Relaxed structures: Ia-3 Lu2O3(110) on Fm-3m CaS(100)

2 cells of Lu2O3(110) on 9 of CaS(100), with [1-1-1] along [01-3]; the film is strained by +2.0% and −3.9% in the plane and +0.9% along its normal. The learned potential PET-MAD placed the film on the substrate, for up to three pairs of terminations. DFT then relaxed up to 6 Å on each side of the interface, with the rest of the substrate held and the rest of the film rigid, and the same atoms of each slab alone.

The interface (63 Ca, 80 Lu, 120 O and 63 S atoms), relaxed in r2SCAN+rVV10:
326
Lattice="4.0193 8.0386 0 -16.0772 4.0193 0 0 0 50.4" pbc="T T F"
S -6.026 2.008 6.985
S -2.006 2.008 6.985
S -14.064 6.027 6.985
S -10.045 6.027 6.985
S -6.026 6.027 6.985
S -2.006 6.027 6.985
S 2.013 6.027 6.985
S -10.045 10.046 6.985
S -6.026 10.046 6.985
Ca -12.054 4.017 7.067
Ca -8.035 4.017 7.067
Ca -4.016 4.017 7.067
Ca 0.003 4.017 7.067
Ca -12.055 8.036 7.067
Ca -8.035 8.036 7.067
Ca -4.016 8.036 7.067
Ca 0.003 8.036 7.067
Ca -12.055 12.055 7.067
Ca -6.027 2.009 9.825
Ca -2.007 2.009 9.825
Ca -14.065 6.028 9.825
Ca -10.046 6.028 9.825
Ca -6.027 6.028 9.825
Ca -2.007 6.028 9.825
Ca 2.012 6.028 9.825
Ca -10.046 10.047 9.825
Ca -6.027 10.047 9.825
S 0 -0.001 9.86
S -12.057 4.019 9.86
S -8.038 4.019 9.86
S -4.019 4.019 9.86
S 0 4.019 9.86
S -12.057 8.038 9.86
S -8.038 8.038 9.86
S -4.019 8.038 9.86
S 0.001 8.038 9.86
Ca 0 0 12.683
S -6.029 2.01 12.683
S -2.01 2.01 12.683
Ca -12.058 4.019 12.683
Ca -8.039 4.019 12.683
Ca -4.019 4.019 12.683
Ca 0 4.019 12.683
S -14.068 6.029 12.683
S -10.048 6.029 12.683
S -6.029 6.029 12.683
S -2.01 6.029 12.683
S 2.01 6.029 12.683
Ca -12.058 8.039 12.683
Ca -8.039 8.039 12.683
Ca -4.019 8.039 12.683
Ca 0 8.039 12.683
S -10.048 10.048 12.683
S -6.029 10.048 12.683
S 0 0 15.525
Ca -6.029 2.01 15.525
Ca -2.01 2.01 15.525
S -12.058 4.019 15.525
S -8.039 4.019 15.525
S -4.019 4.019 15.525
S 0 4.019 15.525
Ca -14.068 6.029 15.525
Ca -10.048 6.029 15.525
Ca -6.029 6.029 15.525
Ca -2.01 6.029 15.525
Ca 2.01 6.029 15.525
S -12.058 8.039 15.525
S -8.039 8.039 15.525
S -4.019 8.039 15.525
S 0 8.039 15.525
Ca -10.048 10.048 15.525
Ca -6.029 10.048 15.525
Ca 0 0 18.367
S -6.029 2.01 18.367
S -2.01 2.01 18.367
Ca -12.058 4.019 18.367
Ca -8.039 4.019 18.367
Ca -4.019 4.019 18.367
Ca 0 4.019 18.367
S -14.068 6.029 18.367
S -10.048 6.029 18.367
S -6.029 6.029 18.367
S -2.01 6.029 18.367
S 2.01 6.029 18.367
Ca -12.058 8.039 18.367
Ca -8.039 8.039 18.367
Ca -4.019 8.039 18.367
Ca 0 8.039 18.367
S -10.048 10.048 18.367
S -6.029 10.048 18.367
S -7.998 4.085 21.114
Ca -6.009 6.119 21.101
S -3.973 8.091 21.116
Ca -2.037 1.927 21.242
Ca -6.019 2.05 21.191
S -4.027 4.02 21.245
Ca -2.03 5.94 21.194
Ca 1.945 5.919 21.217
Ca -10.041 6.049 21.195
S -0.089 7.948 21.203
S -12.068 8.001 21.247
S -8.028 8.111 21.177
Ca -10.041 10.063 21.239
Ca -6.037 10.158 21.176
S -0.08 3.938 21.252
S -12.073 4.048 21.266
Ca -14.13 5.981 21.285
S 3.975 7.948 21.276
S -5.925 6.332 23.789
Ca -4.096 8.3 23.791
Ca -7.809 4.356 23.858
S -2.251 1.559 23.98
S 1.841 5.634 24.012
S -9.931 6.084 24.023
Ca -11.918 7.91 24.043
Ca -0.286 7.887 23.958
S -5.857 10.342 24.004
S -6.125 2.077 24.096
Ca -4.288 4.224 24.111
Ca -7.837 8.212 24.054
S -10.04 9.971 24.137
S -14.08 5.843 24.185
Ca -12.232 11.701 24.231
Ca -11.98 3.976 24.384
S -2.223 6.07 24.554
Ca -0.306 3.449 24.817
O -7.543 4.696 26.14
O -7.961 8.136 26.308
O -4.568 4.981 26.361
O -1.568 2.534 26.526
Lu -8.54 2.847 26.55
O 3.209 7.216 26.501
O -12.832 3.72 26.586
Lu 1.889 5.413 26.624
O -4.969 8.738 26.631
Lu -9.078 6.227 26.657
O 1.044 3.427 26.835
Lu -13.785 5.578 26.841
Lu -3.895 6.989 26.776
Lu 1.528 8.625 26.761
O -10.644 7.773 26.858
Lu -9.386 9.641 26.863
O -9.98 4.233 27.027
O -4.25 1.641 27.108
O 0.391 6.703 27.083
Lu -3.369 3.531 27.187
Lu -6.326 4.907 27.992
Lu -6.604 8.252 28.064
O -2.453 7.735 28.196
Lu -0.399 2.603 28.285
O -7.333 2.888 28.288
Lu -11.456 3.961 28.448
O -15.009 4.966 28.424
O -12.405 5.95 28.356
O -7.88 6.454 28.489
O -5.09 6.686 28.476
O -13.24 9.175 28.461
O -7.905 9.877 28.523
O -1.874 4.177 28.608
Lu -1.105 6.168 28.566
O -10.594 9.958 28.646
Lu -12.263 11.216 28.587
O -1.685 0.822 28.741
Lu -5.547 1.738 28.779
O -4.719 3.768 28.806
Lu -11.511 7.913 28.773
O -9.882 4.331 29.982
Lu -3.857 7.615 30.046
O -5.53 9.041 30.004
O 0.616 3.145 30.116
Lu -13.785 5.678 30.123
O 0.284 6.424 30.058
O -3.96 1.807 30.324
Lu -8.279 2.885 30.313
O -9.951 7.814 30.271
Lu -9.218 9.871 30.339
O -12.603 3.937 30.373
Lu -3.282 3.95 30.389
Lu 1.857 4.96 30.411
O -2.47 6.027 30.399
Lu -8.688 6.092 30.549
O 3.04 6.809 30.617
Lu 1.356 8.244 30.631
O -2.698 9.38 30.635
O -7.092 4.651 30.662
O -12.71 7.469 30.682
Lu -11.013 3.961 31.907
Lu -0.965 5.971 31.907
O -4.632 3.849 32.016
O -14.697 5.092 31.988
O -4.649 7.102 31.988
O -10.661 9.879 32.016
Lu -0.111 2.721 32.14
O -1.865 3.886 32.056
Lu -6.14 8.75 32.14
O -7.894 9.915 32.056
Lu -5.182 1.748 32.18
Lu -11.211 7.777 32.18
O -1.485 1.009 32.257
O -9.245 2.785 32.298
O 0.804 4.795 32.298
O -7.514 7.038 32.257
Lu -6 5.404 32.415
O -10.132 5.9 32.355
O -0.084 7.91 32.355
Lu -12.029 11.433 32.415
Lu -3.207 4.097 33.75
O -12.73 7.319 33.668
O -2.681 9.329 33.668
Lu -9.236 10.126 33.75
O -12.08 4.05 33.779
O -2.032 6.059 33.779
O -7.445 4.653 33.873
O 2.603 6.663 33.873
Lu -13.775 5.398 33.989
Lu -8.752 6.403 33.99
Lu -3.727 7.408 33.989
Lu 1.296 8.413 33.99
O -4.032 2.127 34.108
O -10.061 8.156 34.108
Lu -8.265 2.682 34.228
O 0.607 2.728 34.2
Lu 1.784 4.691 34.228
O -5.422 8.757 34.2
O -4.772 5.484 34.312
O -10.801 11.513 34.312
O -1.341 0.878 35.625
Lu -5.474 1.374 35.565
O -7.37 6.907 35.625
Lu -11.503 7.402 35.565
O -2.231 3.998 35.682
O -9.989 5.769 35.725
O 0.059 7.779 35.725
O -8.26 10.027 35.682
Lu -11.361 4.058 35.839
Lu -6.29 5.033 35.801
Lu -1.313 6.067 35.839
Lu -12.319 11.062 35.801
O -9.608 2.891 35.922
O 0.44 4.901 35.922
O -6.842 2.927 35.965
O -12.856 5.702 35.99
O -2.808 7.712 35.99
O -12.871 8.956 35.965
Lu -0.46 2.821 36.071
Lu -6.489 8.85 36.071
O -4.792 5.381 37.317
O -10.821 11.41 37.317
O -4.447 2.054 37.376
Lu -8.785 6.637 37.368
O -10.476 8.083 37.376
Lu 1.263 8.647 37.368
O 1.075 2.813 37.604
Lu -8.25 2.891 37.643
Lu -3.224 3.893 37.644
Lu 1.798 4.901 37.643
O -4.954 8.842 37.604
Lu -9.253 9.922 37.644
O -7.527 4.975 37.683
O 2.522 6.985 37.683
O -12.052 3.721 37.91
Lu -13.741 5.17 37.917
O -2.003 5.73 37.91
Lu -3.693 7.179 37.917
O -1.658 2.404 37.972
O -7.687 8.433 37.972
Lu -5.963 4.966 39.236
Lu -11.992 10.995 39.236
O -9.678 2.832 39.325
O 0.37 4.842 39.325
O -9.691 6.078 39.286
O 0.358 8.088 39.286
Lu -5.134 1.719 39.442
O -6.894 2.88 39.369
Lu -11.163 7.748 39.442
O -12.923 8.909 39.369
Lu -0.163 2.73 39.511
Lu -6.192 8.759 39.511
O -12.536 6.033 39.57
O -2.488 8.043 39.57
O -4.182 3.791 39.673
Lu -11.047 4.407 39.708
O -15.138 4.898 39.676
Lu -0.999 6.417 39.708
O -5.09 6.907 39.676
O -10.211 9.82 39.673
O -1.712 2.273 41.021
O -7.741 8.302 41.021
Lu -8.251 3.056 41.072
O -7.093 5.044 41.059
Lu 1.797 5.066 41.072
O 2.956 7.053 41.059
O -12.475 3.665 41.251
O -2.427 5.674 41.251
O 0.951 3.123 41.441
Lu -8.784 6.382 41.354
Lu 1.264 8.392 41.354
O -5.078 9.152 41.441
O -4.487 1.69 41.518
Lu -13.798 5.444 41.458
Lu -3.749 7.454 41.458
O -10.516 7.719 41.518
Lu -3.267 3.698 41.732
O -9.811 4.449 41.662
O 0.238 6.459 41.662
Lu -9.296 9.727 41.732
Lu -0.569 2.254 42.846
O -15.167 4.695 42.846
O -5.119 6.704 42.846
Lu -6.598 8.283 42.846
O -7.288 2.966 42.98
Lu -11.328 3.999 42.991
Lu -1.28 6.009 42.991
O -13.317 8.995 42.98
Lu -6.381 5.031 43.069
O -12.312 5.838 43.13
O -2.264 7.847 43.13
Lu -12.41 11.06 43.069
O -1.868 0.571 43.3
Lu -5.61 1.847 43.262
O -4.665 3.749 43.326
O -1.625 4.002 43.337
O -7.897 6.6 43.3
Lu -11.639 7.876 43.262
O -10.694 9.778 43.326
O -7.654 10.031 43.337

The strained slab of Ia-3 Lu2O3(110) alone (80 Lu and 120 O atoms), relaxed in r2SCAN+rVV10:
200
Lattice="4.0193 8.0386 0 -16.0772 4.0193 0 0 0 30.24" pbc="T T F"
O -1.766 2.223 6.704
O -7.795 8.252 6.704
O -7.136 4.97 6.794
O 2.912 6.98 6.794
Lu -8.287 3.189 6.926
O -12.835 3.6 6.898
Lu 1.762 5.199 6.926
O -2.787 5.61 6.898
O 1.123 3.157 7.013
O -4.906 9.186 7.013
Lu -13.802 5.393 7.133
Lu -8.766 6.426 7.102
Lu -3.754 7.403 7.133
Lu 1.282 8.436 7.102
O -4.421 1.695 7.256
Lu -3.249 3.594 7.281
O -9.811 4.444 7.343
O 0.237 6.453 7.343
O -10.451 7.724 7.256
Lu -9.278 9.623 7.281
Lu -0.463 2.422 8.379
Lu -6.492 8.451 8.379
O -12.463 5.895 8.604
O -2.415 7.905 8.604
O -7.311 3.008 8.716
Lu -11.393 4.003 8.696
O -15.064 4.813 8.669
Lu -1.345 6.013 8.696
O -5.016 6.823 8.669
O -13.34 9.037 8.716
Lu -6.366 5.062 8.803
Lu -12.395 11.091 8.803
O -4.634 3.878 8.946
O -1.873 3.911 8.909
O -10.663 9.907 8.946
O -7.903 9.94 8.909
O -1.808 0.668 8.988
Lu -5.512 1.827 9.046
O -7.837 6.697 8.988
Lu -11.541 7.856 9.046
O 0.528 3.043 10.34
O -9.89 4.345 10.282
O 0.158 6.354 10.282
O -5.501 9.072 10.34
Lu -13.868 5.638 10.379
Lu -3.819 7.647 10.379
O -4.001 1.789 10.59
Lu -8.319 2.877 10.645
O -12.609 3.946 10.64
Lu -3.267 3.872 10.63
Lu 1.729 4.887 10.645
O -2.561 5.955 10.64
O -10.03 7.818 10.59
Lu -9.296 9.901 10.63
O -7.093 4.722 10.892
Lu -8.775 6.145 10.894
O 2.956 6.731 10.892
Lu 1.273 8.155 10.894
O -12.777 7.416 10.958
O -2.729 9.426 10.958
Lu -11.072 3.942 12.186
Lu -1.024 5.952 12.186
O -4.691 3.83 12.296
O -1.924 3.867 12.335
O -14.756 5.073 12.267
O -4.708 7.083 12.267
O -10.72 9.859 12.296
O -7.953 9.896 12.335
Lu -0.17 2.702 12.419
Lu -6.199 8.731 12.419
O -1.544 0.99 12.536
Lu -5.241 1.728 12.459
O -7.573 7.019 12.536
Lu -11.27 7.757 12.459
O -9.304 2.766 12.578
O 0.744 4.776 12.578
O -10.191 5.881 12.634
O -0.143 7.89 12.634
Lu -6.059 5.385 12.695
Lu -12.088 11.414 12.695
O -12.789 7.3 13.947
O -2.741 9.31 13.947
Lu -3.266 4.078 14.029
Lu -9.295 10.107 14.029
O -12.139 4.03 14.059
O -2.091 6.04 14.059
O -7.504 4.634 14.153
O 2.544 6.644 14.153
Lu -13.834 5.379 14.268
Lu -8.811 6.384 14.269
Lu -3.786 7.389 14.268
Lu 1.237 8.394 14.269
O -4.091 2.108 14.388
O -10.12 8.137 14.388
Lu -8.324 2.663 14.508
O 0.548 2.709 14.479
Lu 1.724 4.672 14.508
O -5.481 8.738 14.479
O -4.832 5.465 14.591
O -10.861 11.494 14.591
Lu -11.562 7.383 15.844
Lu -1.514 9.393 15.844
O -1.401 0.859 15.904
O -7.43 6.888 15.904
O -2.29 3.979 15.961
O -10.048 5.75 16.005
O 0 7.76 16.005
O -8.319 10.008 15.961
Lu -11.42 4.038 16.118
Lu -6.35 5.014 16.08
Lu -1.372 6.048 16.118
Lu -12.379 11.043 16.08
O -9.667 2.872 16.201
O -6.901 2.908 16.244
O 0.381 4.882 16.201
O -12.93 8.937 16.244
O -12.916 5.683 16.27
O -2.867 7.693 16.27
Lu -0.519 2.802 16.351
Lu -6.548 8.83 16.351
O -4.851 5.362 17.596
Lu -8.844 6.618 17.647
Lu 1.204 8.628 17.647
O -10.88 11.391 17.596
O -4.506 2.035 17.655
O -10.535 8.064 17.655
O 1.016 2.794 17.883
Lu -8.309 2.872 17.923
Lu -3.284 3.874 17.923
Lu 1.739 4.882 17.923
O -5.013 8.822 17.883
Lu -9.313 9.903 17.923
O -7.586 4.956 17.963
O 2.462 6.966 17.963
O -12.111 3.701 18.19
Lu -13.8 5.151 18.196
O -2.063 5.711 18.19
Lu -3.752 7.16 18.196
O -1.718 2.385 18.251
O -7.747 8.413 18.251
Lu -6.023 4.947 19.515
Lu -12.052 10.976 19.515
O -9.737 2.813 19.605
O -6.953 2.86 19.648
O 0.311 4.822 19.605
O -9.75 6.059 19.566
O 0.298 8.069 19.566
O -12.982 8.889 19.648
Lu -5.193 1.7 19.721
Lu -11.222 7.729 19.721
Lu -0.222 2.711 19.791
O -12.595 6.014 19.849
O -2.547 8.024 19.849
Lu -6.251 8.739 19.791
O -4.242 3.771 19.952
Lu -11.106 4.388 19.988
O -15.197 4.878 19.956
Lu -1.058 6.398 19.988
O -5.149 6.888 19.956
O -10.271 9.8 19.952
O -1.772 2.254 21.301
O -7.152 5.024 21.338
O 2.896 7.034 21.338
O -7.801 8.283 21.301
Lu -8.31 3.037 21.352
Lu 1.738 5.047 21.352
O -12.535 3.646 21.53
O -2.487 5.655 21.53
Lu -8.843 6.363 21.633
Lu 1.205 8.373 21.633
O 0.892 3.104 21.72
Lu -13.857 5.425 21.737
Lu -3.809 7.435 21.737
O -5.137 9.133 21.72
O -4.547 1.671 21.798
O -10.576 7.7 21.798
O -9.87 4.43 21.941
O 0.178 6.44 21.941
Lu -3.326 3.679 22.011
Lu -9.355 9.708 22.011
Lu -0.628 2.235 23.126
O -15.226 4.676 23.126
O -5.178 6.685 23.126
Lu -6.657 8.263 23.126
O -7.348 2.946 23.259
Lu -11.388 3.98 23.27
Lu -6.441 5.012 23.348
Lu -1.339 5.99 23.27
O -13.377 8.975 23.259
Lu -12.47 11.041 23.348
O -12.371 5.819 23.409
O -2.323 7.828 23.409
Lu -5.669 1.828 23.541
Lu -11.698 7.857 23.541
O -1.928 0.551 23.579
O -4.724 3.73 23.605
O -1.684 3.983 23.616
O -7.957 6.58 23.579
O -10.753 9.758 23.605
O -7.713 10.012 23.616

The interface (63 Ca, 80 Lu, 120 O and 63 S atoms), relaxed in r2SCAN+rVV10:
326
Lattice="4.0193 8.0386 0 -16.0772 4.0193 0 0 0 50.4" pbc="T T F"
S -6.026 2.008 6.979
S -2.006 2.008 6.979
S -14.064 6.027 6.979
S -10.045 6.027 6.979
S -6.026 6.027 6.979
S -2.006 6.027 6.979
S 2.013 6.027 6.979
S -10.045 10.046 6.979
S -6.026 10.046 6.979
Ca -12.054 4.017 7.061
Ca -8.035 4.017 7.061
Ca -4.016 4.017 7.061
Ca 0.003 4.017 7.061
Ca -12.055 8.036 7.061
Ca -8.035 8.036 7.061
Ca -4.016 8.036 7.061
Ca 0.003 8.036 7.061
Ca -12.055 12.055 7.061
Ca -6.027 2.009 9.819
Ca -2.007 2.009 9.819
Ca -14.065 6.028 9.819
Ca -10.046 6.028 9.819
Ca -6.027 6.028 9.819
Ca -2.007 6.028 9.819
Ca 2.012 6.028 9.819
Ca -10.046 10.047 9.819
Ca -6.027 10.047 9.819
S 0 -0.001 9.854
S -12.057 4.019 9.854
S -8.038 4.019 9.854
S -4.019 4.019 9.854
S 0 4.019 9.854
S -12.057 8.038 9.854
S -8.038 8.038 9.854
S -4.019 8.038 9.854
S 0.001 8.038 9.854
Ca 0 0 12.677
S -6.029 2.01 12.677
S -2.01 2.01 12.677
Ca -12.058 4.019 12.677
Ca -8.039 4.019 12.677
Ca -4.019 4.019 12.677
Ca 0 4.019 12.677
S -14.068 6.029 12.677
S -10.048 6.029 12.677
S -6.029 6.029 12.677
S -2.01 6.029 12.677
S 2.01 6.029 12.677
Ca -12.058 8.039 12.677
Ca -8.039 8.039 12.677
Ca -4.019 8.039 12.677
Ca 0 8.039 12.677
S -10.048 10.048 12.677
S -6.029 10.048 12.677
S 0 0 15.519
Ca -6.029 2.01 15.519
Ca -2.01 2.01 15.519
S -12.058 4.019 15.519
S -8.039 4.019 15.519
S -4.019 4.019 15.519
S 0 4.019 15.519
Ca -14.068 6.029 15.519
Ca -10.048 6.029 15.519
Ca -6.029 6.029 15.519
Ca -2.01 6.029 15.519
Ca 2.01 6.029 15.519
S -12.058 8.039 15.519
S -8.039 8.039 15.519
S -4.019 8.039 15.519
S 0 8.039 15.519
Ca -10.048 10.048 15.519
Ca -6.029 10.048 15.519
Ca 0 0 18.361
S -6.029 2.01 18.361
S -2.01 2.01 18.361
Ca -12.058 4.019 18.361
Ca -8.039 4.019 18.361
Ca -4.019 4.019 18.361
Ca 0 4.019 18.361
S -14.068 6.029 18.361
S -10.048 6.029 18.361
S -6.029 6.029 18.361
S -2.01 6.029 18.361
S 2.01 6.029 18.361
Ca -12.058 8.039 18.361
Ca -8.039 8.039 18.361
Ca -4.019 8.039 18.361
Ca 0 8.039 18.361
S -10.048 10.048 18.361
S -6.029 10.048 18.361
Ca -2.004 2.126 21.127
S -16.034 4.028 21.104
Ca -1.975 6.088 21.144
Ca 1.999 6.128 21.12
S -12.068 8.013 21.098
Ca -6.014 2.052 21.214
S -3.988 4.075 21.216
S 0.078 4.094 21.157
Ca -14.073 6.009 21.167
S 0.044 8.122 21.182
Ca -10.062 9.967 21.185
S -12.118 3.904 21.29
S -8.075 3.975 21.288
Ca -10.069 5.908 21.291
Ca -6.039 5.968 21.265
S -8.096 7.959 21.344
S -4.009 8.025 21.256
Ca -6.02 9.975 21.262
Ca -12.329 8.033 23.708
Ca -0.068 0.273 23.764
S -1.805 2.29 23.842
S -1.802 6.213 23.892
S 2.159 6.256 23.921
S -5.872 2.028 24.01
Ca 0.21 4.316 23.98
S -5.897 5.825 24.13
S -14.148 6.04 24.053
Ca 0.282 8.224 24.113
S -6.072 9.713 24.101
Ca -12.326 3.617 24.166
Ca -3.659 4.122 24.249
S -10.414 5.89 24.192
Ca -3.877 7.963 24.166
Ca -8.072 7.689 24.313
S -10.405 9.835 24.449
Ca -8.266 3.705 24.763
O -1.165 0.928 26.429
O -2.516 4.256 26.394
Lu -5.759 1.615 26.544
O 0.2 4.938 26.492
Lu -1.452 6.257 26.541
O -7.251 7.488 26.496
O -0.192 8.115 26.456
O -8.139 10.808 26.456
Lu -11.248 7.703 26.582
O -3.008 7.97 26.594
O -9.478 3.363 26.722
O -6.786 3.518 26.664
Lu -6.29 5.598 26.745
Lu -12.343 11.124 26.705
Lu -0.69 2.968 26.823
O -12.794 9.089 26.81
Lu -6.464 9.491 26.85
Lu -11.16 4.624 26.986
O -12.562 6.217 27.097
O -9.812 6.2 27.068
Lu -2.82 0.811 27.975
O -14.883 3.721 28.047
O -4.508 2.323 28.139
O -4.752 5.738 28.089
Lu 1.684 5.06 28.192
O -10.321 8.567 28.231
O 0.915 3.046 28.304
Lu -8.594 7.172 28.343
Lu -8.187 3.362 28.404
Lu -3.269 4.178 28.379
O 2.428 7.157 28.371
O -4.849 9.306 28.38
Lu -9.213 10.417 28.379
O -7.406 5.433 28.566
O -2.031 6.064 28.631
O -1.739 2.665 28.662
Lu -13.759 5.554 28.706
Lu -3.7 7.544 28.655
O -7.576 9.085 28.717
O -12.072 4.125 28.847
O 0.375 5.151 30.041
O 0.406 8.446 30.03
Lu -12.063 11.316 29.964
O -9.605 3.291 30.079
Lu -5.908 5.313 30.063
O -9.651 6.542 30.125
O -12.955 9.267 30.099
Lu -5.111 2.037 30.222
Lu -0.183 3.072 30.231
O -6.843 3.252 30.156
Lu -11.174 8.157 30.225
O -2.461 8.368 30.296
Lu -6.122 9.23 30.254
O -4.177 4.107 30.368
O -15.173 5.237 30.444
O -12.538 6.423 30.367
O -5.095 7.301 30.402
O -10.27 10.231 30.384
Lu -11.003 4.838 30.545
Lu -0.947 6.736 30.452
O -1.663 2.666 31.734
O -7.692 8.695 31.734
Lu -8.218 3.463 31.816
O -7.042 5.425 31.846
Lu 1.83 5.472 31.816
O 3.006 7.435 31.846
O -12.456 4.019 31.94
O -2.408 6.029 31.94
Lu -2.709 0.745 32.055
Lu -13.762 5.769 32.056
Lu -8.738 6.774 32.055
Lu -3.714 7.779 32.056
O 1.006 3.503 32.175
O -5.023 9.532 32.175
O -4.404 2.094 32.266
Lu -3.227 4.057 32.295
O -10.432 8.123 32.266
Lu -9.256 10.086 32.295
O -9.783 4.85 32.379
O 0.265 6.86 32.379
Lu -0.436 2.749 33.631
Lu -6.465 8.778 33.631
O -7.242 3.364 33.748
O -12.381 6.273 33.692
O -2.333 8.283 33.692
O -13.271 9.393 33.748
O -14.999 5.135 33.792
O -4.951 7.145 33.792
Lu -11.301 4.399 33.867
Lu -6.323 5.433 33.905
Lu -1.253 6.409 33.867
Lu -12.352 11.462 33.905
O -4.57 4.267 33.988
O -1.805 4.303 34.032
O -10.599 10.296 33.988
O -7.833 10.332 34.032
O -1.79 1.049 34.057
Lu -5.471 2.187 34.138
O -7.819 7.078 34.057
Lu -11.5 8.215 34.138
O 0.59 3.43 35.442
O -9.803 4.747 35.383
Lu -13.796 6.003 35.434
O 0.246 6.757 35.383
Lu -3.748 8.013 35.434
O -5.439 9.459 35.442
O -3.935 2.179 35.67
Lu -8.235 3.259 35.71
O -12.537 4.341 35.75
Lu -3.212 4.267 35.71
Lu 1.813 5.269 35.71
O -2.489 6.351 35.75
O -9.964 8.207 35.67
Lu -9.241 10.296 35.71
O -6.669 1.769 36.038
O -7.014 5.096 35.977
Lu -8.704 6.545 35.983
O 3.034 7.106 35.977
O -12.698 7.798 36.038
Lu 1.345 8.555 35.983
Lu -11 4.332 37.281
Lu -0.951 6.342 37.281
O -4.618 4.22 37.39
O -1.852 4.257 37.43
O -14.683 5.463 37.362
O -4.635 7.473 37.362
O -10.647 10.249 37.39
O -7.881 10.286 37.43
Lu -0.097 3.091 37.514
Lu -6.126 9.12 37.514
O -1.472 1.38 37.631
Lu -5.168 2.118 37.554
O -7.501 7.409 37.631
Lu -11.197 8.147 37.554
O -9.231 3.156 37.672
O 0.817 5.165 37.672
O -10.118 6.271 37.728
O -0.07 8.28 37.728
Lu -5.986 5.774 37.789
Lu -12.015 11.803 37.789
O -6.694 1.676 39.034
O -12.723 7.705 39.034
Lu -3.187 4.48 39.149
Lu -9.216 10.509 39.149
O -12.057 4.43 39.162
O -2.009 6.44 39.162
O -7.436 5.024 39.265
O 2.612 7.034 39.265
Lu -2.693 0.749 39.379
Lu -13.78 5.77 39.367
Lu -8.722 6.778 39.379
Lu -3.731 7.779 39.367
O -4.001 2.504 39.476
O -10.03 8.533 39.476
Lu -8.255 3.043 39.591
O 0.591 3.092 39.626
Lu 1.793 5.052 39.591
O -5.438 9.121 39.626
O -14.831 3.839 39.728
O -4.783 5.849 39.728
Lu -5.41 1.77 40.97
Lu -11.439 7.798 40.97
O -1.326 1.266 41.073
O -2.174 4.369 41.076
O -9.981 6.157 41.076
O -7.355 7.295 41.073
O 0.067 8.167 41.076
O -8.203 10.398 41.076
Lu -11.32 4.445 41.256
Lu -6.29 5.426 41.329
O -12.85 6.083 41.349
Lu -1.272 6.454 41.256
O -2.801 8.092 41.349
Lu -12.319 11.455 41.329
O -9.567 3.234 41.363
O -6.843 3.309 41.362
O 0.481 5.244 41.363
O -12.872 9.338 41.362
Lu -0.392 3.175 41.685
Lu -6.42 9.204 41.685
Lu -2.706 1.076 42.739
O -4.392 2.479 42.694
O -14.793 3.822 42.722
O -4.745 5.831 42.722
Lu -8.735 7.105 42.739
O -10.421 8.508 42.694
Lu -8.204 3.277 42.91
Lu -3.164 4.275 42.948
Lu 1.844 5.287 42.91
Lu -9.193 10.304 42.948
O -7.774 5.288 43.145
O 2.275 7.298 43.145
O 1.272 3.266 43.215
Lu -13.699 5.491 43.156
Lu -3.651 7.501 43.156
O -4.756 9.294 43.215
O -12.047 4.17 43.279
O -1.999 6.18 43.279
O -1.7 2.808 43.355
O -7.729 8.837 43.355
